Relaxed structures: P4/nmm ZrSiS(001) on Fm-3m TiC(100)

4 cells of ZrSiS(001) on 5 of TiC(100), with [010] along [01-3]; the film is strained by −3.5% and −3.5% in the plane and +3.8% along its normal. The learned potential PET-MAD placed the film on the substrate, for up to three pairs of terminations. DFT then relaxed up to 6 Å on each side of the interface, with the rest of the substrate held and the rest of the film rigid, and the same atoms of each slab alone.

The interface (30 C, 16 S, 16 Si, 30 Ti and 16 Zr atoms), relaxed in r2SCAN+rVV10:
108
Lattice="3.0589 6.1178 0 -6.1178 3.0589 0 0 0 43.2" pbc="T T F"
C -0.001 0 7.424
C -3.06 3.059 7.424
C -0.001 3.059 7.424
C -3.06 6.118 7.424
C -0.001 6.118 7.424
Ti -1.531 1.53 7.524
Ti -4.59 4.589 7.524
Ti -1.531 4.589 7.524
Ti 1.528 4.589 7.524
Ti -1.531 7.648 7.524
Ti -0.001 0.002 9.613
C -1.531 1.529 9.597
Ti -3.06 3.061 9.613
Ti -0.001 3.061 9.613
C -4.59 4.588 9.597
C -1.531 4.588 9.597
C 1.528 4.588 9.597
Ti -3.06 6.12 9.613
Ti -0.001 6.12 9.613
C -1.531 7.647 9.597
C -3.059 3.058 11.75
C 0 3.058 11.75
C -3.059 6.117 11.75
C 0 6.117 11.75
C 3.059 6.117 11.75
Ti -1.531 1.532 11.758
Ti -4.589 4.591 11.758
Ti -1.531 4.591 11.758
Ti 1.528 4.591 11.758
Ti -1.53 7.65 11.758
C -1.531 1.53 13.918
Ti -6.116 3.06 13.914
Ti -3.06 3.057 13.914
Ti -0.001 3.06 13.906
C -4.588 4.588 13.918
C -1.531 4.59 13.918
C 1.529 4.59 13.918
Ti -3.059 6.122 13.914
Ti -0.004 6.119 13.914
C -1.53 7.648 13.92
Ti -1.537 1.523 16.058
C -6.113 3.058 16.083
C -3.062 3.054 16.083
C -0.001 3.06 16.062
Ti -4.582 4.583 16.058
Ti -1.538 4.595 16.058
Ti 1.535 4.597 16.058
C -3.058 6.125 16.083
C -0.007 6.12 16.083
Ti -1.53 7.648 16.079
Ti -0.001 3.06 18.094
Ti 0.01 0.024 18.186
C -1.509 1.516 18.21
Ti -3.036 3.049 18.186
C -4.575 4.61 18.21
C -1.544 4.568 18.209
C 1.507 4.603 18.209
Ti -3.083 6.13 18.185
Ti -0.012 6.095 18.185
C -1.531 7.648 18.275
S -2.326 2.353 21.07
S -5.419 3.808 21.071
S -0.722 5.377 21.072
S -3.816 6.833 21.073
Zr -0.012 3.063 22.105
Zr -3.071 4.593 22.089
Zr 1.518 6.122 22.089
Zr -1.541 7.652 22.073
Si -0.779 1.533 24.29
Si -3.837 3.062 24.283
Si -1.542 3.83 24.29
Si 0.755 4.593 24.29
Si -4.6 5.355 24.29
Si -2.305 6.123 24.283
Si -0.013 6.888 24.283
Si -3.07 8.415 24.283
Zr -2.306 2.299 26.501
Zr -5.365 3.828 26.501
Zr -0.776 5.358 26.501
Zr -3.835 6.887 26.501
S -0.012 3.064 27.456
S -3.071 4.594 27.456
S 1.517 6.123 27.456
S -1.542 7.653 27.456
S -2.304 2.299 29.553
S -5.363 3.828 29.553
S -0.775 5.358 29.553
S -3.834 6.887 29.553
Zr -0.01 3.063 30.51
Zr -3.069 4.592 30.51
Zr 1.52 6.122 30.51
Zr -1.539 7.651 30.51
Si -0.777 1.537 32.695
Si -3.836 3.066 32.695
Si -1.539 3.832 32.695
Si 0.753 4.596 32.695
Si -4.598 5.362 32.695
Si -2.306 6.125 32.695
Si -0.01 6.891 32.695
Si -3.069 8.421 32.695
Zr -2.305 2.307 34.881
Zr -5.364 3.836 34.881
Zr -0.776 5.366 34.881
Zr -3.835 6.895 34.881
S -0.012 3.072 35.904
S -3.071 4.601 35.904
S 1.517 6.131 35.904
S -1.542 7.66 35.904

The strained slab of P4/nmm ZrSiS(001) alone (16 S, 16 Si and 16 Zr atoms), relaxed in r2SCAN+rVV10:
48
Lattice="3.0589 6.1178 0 -6.1178 3.0589 0 0 0 28" pbc="T T F"
S -2.308 2.299 6.557
S -5.367 3.829 6.556
S -0.778 5.358 6.557
S -3.837 6.888 6.557
Zr -0.013 3.064 7.58
Zr -3.072 4.593 7.58
Zr 1.516 6.123 7.58
Zr -1.543 7.652 7.58
Si -0.778 1.534 9.784
Si -3.837 3.064 9.784
Si -1.543 3.828 9.784
Si 0.751 4.593 9.784
Si -4.602 5.358 9.784
Si -2.308 6.123 9.784
Si -0.013 6.887 9.784
Si -3.072 8.417 9.784
Zr -2.307 2.299 11.999
Zr -5.366 3.828 11.999
Zr -0.778 5.358 11.999
Zr -3.837 6.887 11.999
S -0.014 3.064 12.954
S -3.073 4.594 12.954
S 1.515 6.123 12.954
S -1.543 7.653 12.954
S -2.306 2.299 15.051
S -5.365 3.828 15.051
S -0.776 5.358 15.051
S -3.835 6.887 15.051
Zr -0.011 3.063 16.008
Zr -3.07 4.592 16.008
Zr 1.518 6.122 16.008
Zr -1.541 7.651 16.008
Si -0.778 1.537 18.193
Si -3.837 3.066 18.193
Si -1.541 3.832 18.193
Si 0.751 4.596 18.193
Si -4.6 5.362 18.193
Si -2.308 6.125 18.193
Si -0.011 6.891 18.193
Si -3.07 8.421 18.193
Zr -2.307 2.307 20.379
Zr -5.366 3.836 20.379
Zr -0.777 5.366 20.379
Zr -3.836 6.895 20.379
S -0.014 3.072 21.402
S -3.072 4.601 21.402
S 1.516 6.131 21.402
S -1.543 7.66 21.402
